Relaxed point defects in MnP4 (C2/c)

Each is one defect in a periodic cell, named by the atoms that it adds and removes. Nearby atoms may have rearranged, and its site needn't be the most stable one. Unless it was free, the lattice is the bulk crystal's, which may come from another functional.

Mo in place of one Mn atom (Mn23MoP96, charge +1), loosely relaxed in r2SCAN:
120
Lattice="5.2374 -7.6261 0.0014 5.2374 7.6261 0.0014 -1.8409 0 21.6801" pbc="T T T"
P 5.961 -3.407 0.781
P 0.723 -0.872 0.793
P 5.962 1.674 0.795
P 2.791 -3.505 1.058
P 8.026 -0.964 1.056
P 2.786 1.579 1.06
Mn 4.326 -1.934 1.507
Mn 9.556 0.602 1.516
Mn 4.324 3.142 1.521
P 5.919 -5.475 1.601
P 5.926 -0.401 1.608
P 5.927 4.679 1.612
P 7.912 -3.007 1.794
P 2.678 -0.467 1.794
P 7.912 2.078 1.802
P 6.594 -5.033 3.654
P 4.642 -2.449 3.658
P 6.595 0.049 3.659
P 9.881 0.098 3.664
P 4.64 2.638 3.678
P 6.603 5.134 3.663
Mn 2.977 -1.018 3.915
Mn 8.204 1.529 3.93
Mn 2.98 4.085 3.914
P 4.514 -4.534 4.308
P 4.525 0.533 4.333
P 4.529 5.629 4.323
P 6.63 -1.919 4.649
P 1.404 0.605 4.593
P 6.626 3.174 4.662
P 2.958 3.214 6.101
P 2.914 -1.913 6.157
P 8.107 0.623 6.161
P 4.942 -4.475 6.478
P 5.045 0.542 6.501
P 4.996 5.624 6.505
Mn 6.563 -1.018 6.918
Mo 1.32 1.538 6.938
Mn 6.57 4.083 6.926
P 2.91 -5.035 7.18
P 4.87 -2.428 7.165
P -0.444 0.046 7.175
P 3.018 -0.002 7.206
P 4.899 2.644 7.156
P 2.934 5.122 7.178
P 1.634 -3.012 9.046
P 6.869 -0.477 9.045
P 1.654 2.088 9.142
P 3.604 -5.488 9.237
P 3.608 4.674 9.236
Mn 5.222 -1.952 9.33
P 3.636 -0.41 9.272
Mn -0.031 0.591 9.329
Mn 5.213 3.139 9.318
P 6.757 -3.506 9.838
P 1.514 -0.976 9.798
P 6.743 1.568 9.788
P 3.579 -3.416 10.067
P 8.818 -0.869 10.057
P 3.597 1.668 10.106
P -0.186 0.873 11.644
P 5.048 -1.676 11.66
P 5.046 3.412 11.653
P 1.878 -1.572 11.929
P 7.113 0.968 11.924
P 1.888 3.526 11.958
Mn 3.411 -3.14 12.38
Mn 8.648 -0.595 12.379
Mn 3.418 1.947 12.401
P 5.015 -4.681 12.473
P 5.012 0.403 12.477
P 5.01 5.488 12.469
P 6.994 -2.065 12.683
P 1.758 0.472 12.665
P 6.995 3.012 12.66
P 5.682 -5.134 14.527
P 3.725 -2.641 14.543
P 8.964 -0.096 14.543
P 5.685 -0.047 14.53
P 5.682 5.035 14.522
P 3.725 2.445 14.554
Mn 2.051 -4.077 14.778
Mn 7.291 -1.527 14.792
Mn 2.051 1.006 14.784
P 3.608 -5.626 15.184
P 3.607 -0.542 15.184
P 3.607 4.545 15.188
P 5.714 -3.166 15.524
P 0.476 -0.625 15.52
P 5.713 1.919 15.526
P 1.995 -3.17 17.017
P 7.232 -0.627 17.024
P 1.994 1.914 17.02
P 4.098 -5.621 17.349
P 4.098 -0.536 17.348
P 4.098 4.548 17.351
Mn 5.654 -4.071 17.753
Mn 0.416 -1.528 17.751
Mn 5.653 1.015 17.754
P 2.026 -5.133 18.015
P 3.985 -2.636 17.995
P -1.253 -0.094 17.996
P 2.026 -0.049 18.015
P 3.984 2.449 17.998
P 2.026 5.035 18.018
P 0.714 -2.074 19.87
P 5.952 0.471 19.872
P 0.713 3.011 19.871
P 2.701 -4.676 20.061
P 2.7 0.407 20.063
P 2.701 5.49 20.065
Mn 4.304 -3.139 20.153
Mn -0.934 -0.599 20.157
Mn 4.303 1.944 20.159
P 5.836 -1.571 20.61
P 0.599 0.969 20.614
P 5.837 3.51 20.614
P 2.666 -1.667 20.875
P 7.903 0.875 20.88
P 2.664 3.416 20.883

Mo in place of one Mn atom (Mn23MoP96, atomic moments summing to 1.1 μB), loosely relaxed in r2SCAN:
120
Lattice="5.2374 -7.6261 0.0014 5.2374 7.6261 0.0014 -1.8409 0 21.6801" pbc="T T T"
P 5.968 -3.414 0.774
P 0.73 -0.879 0.786
P 5.969 1.666 0.789
P 2.798 -3.511 1.05
P 8.034 -0.97 1.047
P 2.792 1.574 1.052
Mn 4.332 -1.939 1.496
Mn 9.564 0.596 1.502
Mn 4.331 3.136 1.511
P 5.924 -5.48 1.593
P 5.933 -0.409 1.6
P 5.933 4.672 1.605
P 7.92 -3.012 1.785
P 2.686 -0.472 1.783
P 7.922 2.071 1.79
P 6.603 -5.04 3.645
P 4.646 -2.46 3.646
P 6.606 0.044 3.651
P 9.889 0.091 3.652
P 4.646 2.629 3.669
P 6.612 5.129 3.655
Mn 2.987 -1.025 3.901
Mn 8.214 1.522 3.916
Mn 2.99 4.076 3.902
P 4.524 -4.542 4.307
P 4.535 0.525 4.325
P 4.536 5.624 4.314
P 6.638 -1.929 4.634
P 1.409 0.599 4.578
P 6.635 3.166 4.648
P 2.972 3.207 6.094
P 2.934 -1.908 6.151
P 8.13 0.622 6.153
P 4.963 -4.481 6.477
P 5.057 0.538 6.491
P 5.008 5.627 6.495
Mn 6.586 -1.021 6.899
Mo 1.342 1.543 6.909
Mn 6.584 4.085 6.907
P 2.926 -5.037 7.172
P 4.886 -2.437 7.16
P -0.412 0.048 7.172
P 3.021 0 7.199
P 4.913 2.638 7.152
P 2.95 5.11 7.17
P 1.635 -3.021 9.042
P 6.871 -0.49 9.041
P 1.648 2.076 9.127
P 3.614 -5.502 9.231
P 3.615 4.663 9.234
Mn 5.224 -1.968 9.332
P 3.642 -0.423 9.263
Mn -0.034 0.576 9.34
Mn 5.214 3.128 9.322
P 6.763 -3.521 9.826
P 1.519 -0.982 9.785
P 6.751 1.557 9.776
P 3.581 -3.43 10.057
P 8.822 -0.881 10.051
P 3.595 1.657 10.093
P -0.182 0.86 11.641
P 5.055 -1.688 11.656
P 5.053 3.402 11.651
P 1.884 -1.582 11.917
P 7.12 0.958 11.915
P 1.894 3.515 11.948
Mn 3.417 -3.151 12.376
Mn 8.651 -0.607 12.38
Mn 3.424 1.936 12.395
P 5.021 -4.692 12.466
P 5.02 0.394 12.469
P 5.016 5.48 12.462
P 7.001 -2.078 12.678
P 1.765 0.461 12.658
P 7.003 3 12.655
P 5.69 -5.144 14.519
P 3.731 -2.651 14.536
P 5.693 -0.058 14.522
P 8.97 -0.106 14.538
P 3.732 2.436 14.545
P 5.69 5.024 14.515
Mn 2.058 -4.088 14.775
Mn 7.297 -1.538 14.789
Mn 2.058 0.997 14.78
P 3.616 -5.636 15.178
P 3.615 -0.552 15.177
P 3.616 4.535 15.182
P 5.721 -3.176 15.518
P 0.484 -0.635 15.513
P 5.72 1.908 15.519
P 2.005 -3.179 17.012
P 7.241 -0.637 17.019
P 2.004 1.905 17.014
P 4.107 -5.629 17.342
P 4.108 -0.545 17.341
P 4.108 4.539 17.344
Mn 5.664 -4.08 17.746
Mn 0.426 -1.537 17.744
Mn 5.662 1.006 17.747
P 2.035 -5.142 18.008
P 3.996 -2.645 17.988
P -1.243 -0.103 17.99
P 2.035 -0.058 18.008
P 3.994 2.44 17.993
P 2.036 5.025 18.011
P 0.722 -2.081 19.864
P 5.959 0.463 19.865
P 0.72 3.003 19.865
P 2.71 -4.682 20.054
Mn 4.312 -3.146 20.145
Mn -0.925 -0.607 20.149
P 2.709 0.401 20.055
P 2.71 5.483 20.058
Mn 4.311 1.936 20.153
P 5.844 -1.579 20.602
P 0.607 0.962 20.605
P 5.845 3.503 20.606
P 2.674 -1.674 20.866
P 7.911 0.868 20.87
P 2.671 3.409 20.874

Pt in place of one Mn atom (Mn23P96Pt, charge -3), loosely relaxed in r2SCAN:
120
Lattice="5.2374 -7.6261 0.0014 5.2374 7.6261 0.0014 -1.8409 0 21.6801" pbc="T T T"
P 6.055 -3.354 0.776
P 0.813 -0.818 0.769
P 6.049 1.726 0.773
P 2.876 -3.452 1.042
P 8.113 -0.905 1.04
P 2.884 1.632 1.035
Mn 4.426 -1.881 1.477
Mn 9.664 0.666 1.469
Mn 4.425 3.208 1.47
P 6.026 -5.418 1.584
P 6.024 -0.329 1.6
P 6.023 4.755 1.598
P 8.024 -2.943 1.774
P 2.785 -0.411 1.767
P 8.015 2.137 1.776
P 6.744 -4.945 3.618
P 1.508 -2.429 3.643
P 6.746 0.117 3.646
P 10.001 0.153 3.635
P 4.8 2.701 3.633
P 4.796 -2.368 3.654
Mn 3.127 -0.928 3.865
Mn 8.375 1.607 3.868
Mn 3.135 4.14 3.87
P 4.666 -4.466 4.304
P 4.682 0.623 4.316
P 4.683 5.702 4.322
P 1.565 0.669 4.48
P 6.806 -1.833 4.629
P 6.804 3.243 4.623
P 3.11 -1.851 6.144
P 8.345 0.731 6.143
P 3.212 3.34 6.105
P 5.109 -4.329 6.481
P 5.232 0.68 6.493
P 5.217 5.724 6.497
Mn 6.807 -0.863 6.704
Pt 1.556 1.654 6.731
Mn 6.802 4.193 6.705
P 3.066 -4.946 7.164
P 5.137 -2.26 7.246
P 3.182 0.052 7.181
P 5.132 2.78 7.239
P 3.085 5.251 7.161
P -0.228 0.167 7.263
P 1.417 -3.165 8.98
P 6.654 -0.609 8.983
P 1.4 1.928 9.122
P 3.462 -5.577 9.271
P 3.461 -0.509 9.3
P 3.474 4.588 9.26
Mn 4.995 -2.072 9.496
Mn -0.234 0.469 9.491
Mn 4.991 3.001 9.489
P 6.571 -3.599 9.771
P 1.323 -1.108 9.766
P 6.565 1.448 9.764
P 3.373 -3.517 10.069
P 8.604 -0.975 10.076
P 3.4 1.567 10.08
P 4.895 -1.77 11.707
P -0.343 0.766 11.713
P 4.899 3.313 11.701
P 1.738 -1.675 11.92
P 6.977 0.873 11.919
P 1.74 3.415 11.921
Mn 3.258 -3.235 12.449
Mn 8.495 -0.693 12.449
Mn 3.259 1.849 12.447
P 4.868 -4.767 12.485
P 4.873 0.316 12.491
P 4.869 5.398 12.487
P 6.851 -2.164 12.691
P 1.617 0.37 12.69
P 6.853 2.916 12.691
P 5.587 -5.195 14.523
P 5.588 -0.109 14.526
P 5.587 4.974 14.524
P 3.621 -2.708 14.557
P 8.859 -0.166 14.559
P 3.622 2.375 14.558
Mn 1.948 -4.145 14.822
Mn 7.187 -1.605 14.822
Mn 1.948 0.937 14.821
P 3.521 -5.683 15.198
P 3.523 -0.599 15.199
P 3.523 4.484 15.198
P 5.632 -3.224 15.524
P 0.395 -0.682 15.523
P 5.634 1.861 15.524
P 1.958 -3.195 17.008
P 7.195 -0.652 17.009
P 1.958 1.888 17.008
P 4.075 -5.64 17.344
P 4.076 -0.557 17.344
P 4.075 4.527 17.344
Mn 5.636 -4.086 17.756
Mn 0.398 -1.544 17.755
Mn 5.636 0.999 17.755
P 2.012 -5.144 18.016
P 3.971 -2.653 17.989
P -1.266 -0.11 17.986
P 2.013 -0.062 18.017
P 3.97 2.432 17.989
P 2.012 5.025 18.016
P 0.746 -2.06 19.862
P 5.983 0.483 19.861
P 0.749 3.024 19.861
P 2.732 -4.664 20.046
P 2.734 0.419 20.046
P 2.732 5.505 20.045
Mn 4.34 -3.127 20.145
Mn -0.9 -0.583 20.138
Mn 4.337 1.958 20.141
P 5.88 -1.549 20.607
P 0.644 0.991 20.602
P 5.879 3.534 20.608
P 2.711 -1.647 20.866
P 7.949 0.897 20.861
P 2.713 3.44 20.862

Pt in place of one Mn atom (Mn23P96Pt, charge -1), loosely relaxed in r2SCAN:
120
Lattice="5.2374 -7.6261 0.0014 5.2374 7.6261 0.0014 -1.8409 0 21.6801" pbc="T T T"
P 6.022 -3.373 0.769
P 0.78 -0.846 0.783
P 6.019 1.706 0.769
P 2.848 -3.477 1.043
P 8.082 -0.928 1.038
P 2.85 1.608 1.038
Mn 4.384 -1.902 1.489
Mn 9.626 0.637 1.495
Mn 4.391 3.182 1.491
P 5.985 -5.442 1.577
P 5.988 -0.353 1.589
P 5.992 4.714 1.609
P 7.986 -2.966 1.769
P 2.744 -0.437 1.771
P 7.978 2.113 1.784
P 6.694 -4.967 3.605
P 4.752 -2.395 3.646
P 6.696 0.098 3.632
P 4.735 2.672 3.64
P 1.454 -2.456 3.658
P 9.951 0.134 3.654
Mn 3.064 -0.971 3.888
Mn 8.321 1.594 3.898
Mn 3.081 4.12 3.88
P 4.618 -4.485 4.302
P 4.62 0.582 4.294
P 4.633 5.674 4.341
P 1.51 0.649 4.48
P 6.753 -1.852 4.611
P 6.727 3.207 4.652
P 3.11 3.336 6.061
P 3.038 -1.904 6.161
P 8.303 0.701 6.153
P 5.156 0.587 6.447
P 5.046 -4.35 6.482
P 5.146 5.699 6.531
Mn 6.762 -0.886 6.697
Pt 1.509 1.636 6.72
Mn 6.649 4.099 6.917
P 4.967 2.676 7.12
P 3.034 5.249 7.147
P 3.029 -5.002 7.208
P 3.114 0.002 7.175
P 5.106 -2.296 7.264
P -0.256 0.147 7.281
P 6.691 -0.59 8.966
P 1.567 -3.058 9.086
P 1.455 1.965 9.104
P 3.517 4.643 9.223
P 3.519 -5.568 9.296
P 3.537 -0.47 9.301
Mn 5.128 3.095 9.297
Mn 5.047 -2.054 9.497
Mn -0.179 0.498 9.5
P 6.635 1.465 9.734
P 6.628 -3.575 9.778
P 1.402 -1.017 9.825
P 3.467 -3.499 10.122
P 8.648 -0.94 10.068
P 3.482 1.628 10.052
P 4.962 3.355 11.646
P 4.95 -1.738 11.715
P -0.294 0.8 11.722
P 7.014 0.902 11.906
P 1.788 3.448 11.918
P 1.8 -1.632 11.952
Mn 3.312 -3.206 12.446
Mn 8.538 -0.663 12.428
Mn 3.325 1.893 12.392
P 4.922 -4.74 12.499
P 4.926 0.346 12.489
P 4.914 5.433 12.467
P 6.899 -2.136 12.69
P 1.668 0.412 12.694
P 6.909 2.946 12.664
P 5.629 -5.17 14.535
P 5.626 -0.087 14.53
P 3.668 2.402 14.544
P 5.619 4.986 14.514
P 3.658 -2.687 14.564
P 8.897 -0.146 14.554
Mn 1.982 -4.13 14.799
Mn 7.226 -1.583 14.811
Mn 1.997 0.969 14.804
P 3.555 -5.668 15.194
P 3.557 -0.578 15.195
P 3.555 4.503 15.19
P 5.662 -3.203 15.532
P 0.429 -0.666 15.514
P 5.666 1.88 15.524
P 1.976 -3.191 17.007
P 7.212 -0.645 17.016
P 1.976 1.898 17.015
P 4.087 -5.636 17.347
P 4.087 -0.55 17.347
P 4.087 4.531 17.343
Mn 0.409 -1.542 17.748
Mn 5.645 -4.082 17.756
Mn 5.645 1.004 17.754
P 2.02 -5.144 18.014
P 3.979 -2.649 17.989
P -1.257 -0.108 17.988
P 2.021 -0.059 18.012
P 3.979 2.436 17.99
P 2.021 5.025 18.014
P 0.737 -2.068 19.861
P 5.973 0.477 19.863
P 0.736 3.017 19.864
P 2.724 0.414 20.048
P 2.723 -4.671 20.05
Mn 4.327 -3.133 20.148
Mn -0.911 -0.595 20.148
Mn 4.326 1.953 20.146
P 2.723 5.496 20.05
P 5.867 -1.559 20.601
P 0.63 0.978 20.602
P 5.865 3.523 20.605
P 2.697 -1.655 20.862
P 7.933 0.886 20.865
P 2.696 3.429 20.865

Pt in place of one Mn atom (Mn23P96Pt, charge -2, atomic moments summing to 1.1 μB), loosely relaxed in r2SCAN:
120
Lattice="5.2374 -7.6261 0.0014 5.2374 7.6261 0.0014 -1.8409 0 21.6801" pbc="T T T"
P 6.04 -3.364 0.773
P 0.798 -0.831 0.773
P 6.035 1.716 0.771
P 2.862 -3.465 1.041
P 8.098 -0.917 1.038
P 2.868 1.621 1.035
Mn 4.406 -1.892 1.482
Mn 9.646 0.651 1.48
Mn 4.408 3.197 1.478
P 6.006 -5.43 1.578
P 6.007 -0.34 1.594
P 6.008 4.736 1.598
P 8.005 -2.954 1.773
P 2.766 -0.423 1.767
P 7.998 2.125 1.777
P 6.72 -4.953 3.608
P 1.483 -2.439 3.642
P 4.776 -2.379 3.649
P 6.723 0.11 3.638
P 9.978 0.145 3.642
P 4.768 2.689 3.635
Mn 3.097 -0.946 3.875
Mn 8.352 1.601 3.88
Mn 3.109 4.131 3.878
P 4.644 -4.474 4.3
P 4.653 0.605 4.304
P 4.66 5.689 4.329
P 1.539 0.662 4.477
P 6.78 -1.839 4.621
P 6.769 3.228 4.627
P 3.082 -1.87 6.144
P 8.326 0.715 6.146
P 3.161 3.337 6.084
P 5.079 -4.339 6.478
P 5.195 0.637 6.468
P 5.182 5.71 6.51
Mn 6.786 -0.872 6.703
Pt 1.531 1.645 6.723
Mn 6.734 4.151 6.791
P 3.05 -4.976 7.181
P 3.148 0.028 7.174
P 5.04 2.721 7.17
P 3.062 5.251 7.153
P 5.123 -2.277 7.251
P -0.241 0.155 7.27
P 1.494 -3.105 9.039
P 6.672 -0.601 8.976
P 1.423 1.946 9.112
P 3.494 4.615 9.244
P 3.489 -5.573 9.28
P 3.498 -0.495 9.298
Mn 5.05 3.04 9.423
Mn 5.021 -2.065 9.497
Mn -0.207 0.482 9.494
P 6.599 -3.588 9.776
P 1.361 -1.064 9.795
P 6.602 1.453 9.753
P 3.419 -3.508 10.094
P 8.626 -0.958 10.072
P 3.424 1.581 10.077
P 4.922 -1.755 11.71
P -0.32 0.783 11.717
P 4.926 3.333 11.699
P 1.768 -1.652 11.936
P 6.994 0.887 11.915
P 1.762 3.431 11.922
Mn 3.284 -3.22 12.447
Mn 8.514 -0.678 12.438
Mn 3.289 1.867 12.426
P 4.893 -4.754 12.493
P 4.899 0.328 12.494
P 4.891 5.418 12.481
P 6.874 -2.151 12.692
P 1.639 0.389 12.696
P 6.883 2.929 12.68
P 5.608 -5.181 14.53
P 5.607 -0.098 14.531
P 5.603 4.981 14.522
P 3.64 -2.697 14.56
P 8.878 -0.155 14.557
P 3.644 2.389 14.556
Mn 1.966 -4.137 14.811
Mn 7.208 -1.593 14.816
Mn 1.973 0.954 14.814
P 3.539 -5.675 15.198
P 3.54 -0.589 15.199
P 3.539 4.494 15.197
P 5.648 -3.212 15.528
P 0.411 -0.673 15.52
P 5.65 1.871 15.525
P 1.968 -3.194 17.008
P 7.204 -0.65 17.013
P 1.967 1.892 17.014
P 4.081 -5.639 17.347
P 4.081 -0.554 17.347
P 4.081 4.529 17.346
Mn 0.405 -1.544 17.75
Mn 5.641 -4.084 17.754
Mn 5.64 1 17.753
P 2.016 -5.144 18.016
P 3.975 -2.651 17.99
P -1.261 -0.11 17.987
P 2.017 -0.061 18.016
P 3.975 2.434 17.99
P 2.016 5.024 18.016
P 0.741 -2.064 19.862
P 5.978 0.479 19.861
P 0.742 3.02 19.862
P 2.727 -4.667 20.049
P 2.729 0.416 20.049
P 2.727 5.5 20.048
Mn 4.333 -3.13 20.146
Mn -0.906 -0.589 20.142
Mn 4.332 1.955 20.144
P 5.873 -1.555 20.604
P 0.636 0.984 20.601
P 5.872 3.528 20.605
P 2.704 -1.651 20.864
P 7.94 0.891 20.862
P 2.704 3.434 20.862

Fe in place of one Mn atom (FeMn23P96, charge -3, atomic moments summing to 2.3 μB), loosely relaxed in r2SCAN:
120
Lattice="5.2374 -7.6261 0.0014 5.2374 7.6261 0.0014 -1.8409 0 21.6801" pbc="T T T"
P 5.957 -3.367 0.778
P 0.709 -0.83 0.843
P 5.95 1.714 0.843
P 2.782 -3.465 1.061
P 8.015 -0.92 1.05
P 2.784 1.617 1.074
Mn 4.323 -1.899 1.52
Mn 9.54 0.649 1.541
P 5.911 -5.434 1.601
P 5.925 -0.365 1.631
Mn 4.313 3.191 1.557
P 5.921 4.721 1.645
P 7.91 -2.957 1.808
P 2.673 -0.427 1.814
P 7.906 2.124 1.827
P 6.618 -4.988 3.64
P 1.384 -2.46 3.683
P 4.657 -2.417 3.669
P 6.621 0.084 3.679
P 9.907 0.139 3.684
P 4.649 2.677 3.702
Mn 2.998 -0.987 3.921
Mn 8.229 1.567 3.947
Mn 2.998 4.133 3.931
P 4.547 -4.508 4.32
P 4.55 0.565 4.343
P 4.56 5.675 4.366
P 1.436 0.676 4.616
P 6.656 -1.883 4.661
P 6.653 3.199 4.68
P 2.943 -1.888 6.15
P 2.969 3.211 6.132
P 8.231 0.631 6.207
P 5.077 -4.523 6.468
P 5.065 0.557 6.503
P 5.071 5.697 6.555
Mn 1.458 1.615 6.718
Mn 6.603 -1.001 6.915
Mn 6.61 4.091 6.925
P 4.921 -2.435 7.128
P 2.967 0.094 7.121
P 4.93 2.663 7.123
P 2.994 -5.037 7.179
P -0.196 0.181 7.239
P 2.99 5.16 7.169
P 1.516 1.978 8.928
P 1.612 -3.034 9.046
P 6.851 -0.506 9.045
P 3.577 -0.411 9.196
P 3.577 4.632 9.224
P 3.593 -5.532 9.262
Mn 5.185 -1.971 9.299
Mn 5.195 3.105 9.307
Fe -0.128 0.509 9.505
P 6.697 -3.597 9.729
P 1.479 -0.996 9.808
P 6.723 1.538 9.771
P 3.504 1.647 10.01
P 3.562 -3.438 10.065
P 8.755 -0.942 10.094
P 5.033 -1.717 11.622
P 5.027 3.361 11.623
P -0.221 0.82 11.711
P 1.864 -1.613 11.923
P 7.096 0.926 11.911
P 1.849 3.458 11.879
Mn 3.391 1.9 12.345
Mn 3.402 -3.179 12.365
Mn 8.62 -0.651 12.391
P 4.991 0.353 12.439
P 5.001 -4.722 12.481
P 4.99 5.43 12.455
P 6.977 -2.129 12.645
P 6.983 2.968 12.643
P 1.743 0.428 12.667
P 3.73 -2.677 14.53
P 5.692 -0.096 14.491
P 8.969 -0.147 14.544
P 3.739 2.404 14.514
P 0.46 2.462 14.529
P 5.695 4.992 14.5
Mn 2.071 -4.123 14.744
Mn 7.302 -1.594 14.757
Mn 2.067 0.978 14.76
P 3.626 -5.669 15.191
P 3.62 -0.576 15.167
P 3.626 4.492 15.177
P 5.728 -3.198 15.526
P 0.501 -0.668 15.495
P 5.741 1.873 15.477
P 2.04 -3.223 16.985
P 7.305 -0.668 17.011
P 2.047 1.891 17.029
P 4.145 -0.561 17.322
P 4.15 4.489 17.343
P 4.146 -5.674 17.362
Mn 0.501 -1.595 17.636
Mn 5.734 0.955 17.63
Mn 5.686 -4.089 17.754
P 2.062 -5.18 17.989
P 4.006 -2.661 17.971
P -1.18 -0.144 18.02
P 2.062 -0.08 17.997
P 4.051 2.407 18.023
P 2.074 5.013 18.021
P 0.655 -2.027 19.845
P 5.887 0.529 19.843
P 0.695 3.038 19.894
P 2.661 -4.651 20.051
Mn 4.28 -3.112 20.147
P 2.676 0.438 20.07
P 2.672 5.541 20.085
Mn -0.999 -0.536 20.265
Mn 4.23 2.01 20.262
P 5.799 -1.51 20.587
P 0.571 0.995 20.631
P 5.795 3.567 20.611
P 2.623 -1.64 20.865
P 7.838 0.923 20.886
P 2.621 3.478 20.917

Fe in place of one Mn atom (FeMn23P96, charge -1, atomic moments summing to 2.2 μB), relaxed in r2SCAN:
120
Lattice="5.2374 -7.6261 0.0014 5.2374 7.6261 0.0014 -1.8409 0 21.6801" pbc="T T T"
P 5.989 -3.398 0.789
P 0.751 -0.861 0.797
P 5.991 1.687 0.79
P 2.818 -3.491 1.058
P 8.053 -0.95 1.055
P 2.817 1.591 1.057
Mn 4.355 -1.923 1.502
Mn 9.591 0.615 1.512
Mn 4.357 3.161 1.508
P 5.954 -5.468 1.605
P 5.955 -0.38 1.605
P 5.958 4.695 1.62
P 7.947 -2.99 1.792
P 2.709 -0.453 1.794
P 7.946 2.095 1.801
P 6.646 -5.006 3.646
P 1.408 -2.474 3.67
P 4.69 -2.426 3.668
P 6.646 0.076 3.651
P 9.922 0.119 3.682
P 4.683 2.655 3.673
Mn 3.019 -0.998 3.905
Mn 8.262 1.561 3.914
Mn 3.028 4.099 3.899
P 4.577 -4.516 4.331
P 4.57 0.556 4.32
P 4.58 5.649 4.347
P 6.688 -1.887 4.627
P 1.453 0.65 4.615
P 6.677 3.186 4.665
P 2.99 3.222 6.124
P 2.979 -1.905 6.173
P 8.237 0.655 6.169
P 5.075 -4.486 6.506
P 5.073 0.557 6.481
P 5.075 5.669 6.533
Mn 6.666 -0.954 6.792
Mn 1.422 1.593 6.801
Mn 6.613 4.087 6.918
P 2.982 0.066 7.146
P 4.936 2.653 7.127
P 2.984 5.173 7.146
P 2.999 -5.02 7.175
P 4.973 -2.401 7.179
P -0.253 0.149 7.176
P 6.798 -0.523 8.999
P 1.563 2.033 9
P 1.599 -3.04 9.053
P 3.576 -0.426 9.234
P 3.569 4.651 9.217
P 3.568 -5.527 9.258
Mn 5.182 3.107 9.311
Mn 5.128 -1.997 9.42
Fe -0.108 0.538 9.45
P 6.686 -3.553 9.773
P 1.472 -0.995 9.8
P 6.702 1.515 9.753
P 3.516 1.651 10.04
P 3.526 -3.454 10.091
P 8.735 -0.912 10.052
P 5.011 3.382 11.632
P 5.001 -1.699 11.679
P -0.236 0.84 11.684
P 1.842 -1.596 11.93
P 7.071 0.941 11.905
P 1.839 3.485 11.907
Mn 3.363 -3.169 12.41
Mn 8.603 -0.626 12.389
Mn 3.374 1.924 12.381
P 4.972 -4.702 12.476
P 4.973 0.38 12.471
P 4.969 5.46 12.458
P 6.951 -2.102 12.667
P 1.723 0.448 12.667
P 6.955 2.98 12.66
P 5.661 -5.151 14.523
P 3.696 -2.661 14.549
P 5.661 -0.065 14.519
P 8.936 -0.118 14.539
P 3.7 2.427 14.535
P 5.657 5.012 14.512
Mn 2.022 -4.101 14.787
Mn 7.266 -1.554 14.788
Mn 2.029 0.99 14.786
P 3.587 -5.645 15.184
P 3.589 -0.558 15.185
P 3.587 4.525 15.182
P 5.694 -3.183 15.522
P 0.457 -0.645 15.511
P 5.693 1.899 15.519
P 1.99 -3.181 17.014
P 7.227 -0.637 17.016
P 1.99 1.905 17.016
P 4.097 -5.627 17.346
P 4.096 -0.544 17.345
P 4.096 4.54 17.343
Mn 0.416 -1.535 17.746
Mn 5.656 -4.077 17.751
Mn 5.652 1.008 17.751
P 2.026 -5.14 18.015
P 3.986 -2.643 17.994
P -1.252 -0.1 17.992
P 2.026 -0.055 18.014
P 3.986 2.443 17.994
P 2.027 5.03 18.015
P 0.725 -2.071 19.868
P 5.962 0.471 19.871
P 0.724 3.012 19.871
P 2.71 -4.676 20.06
Mn -0.925 -0.599 20.149
P 2.711 0.41 20.059
P 2.711 5.492 20.06
Mn 4.313 -3.14 20.151
Mn 4.314 1.946 20.15
P 5.848 -1.569 20.611
P 0.611 0.972 20.613
P 5.848 3.517 20.614
P 2.679 -1.662 20.876
P 7.915 0.878 20.881
P 2.678 3.421 20.879
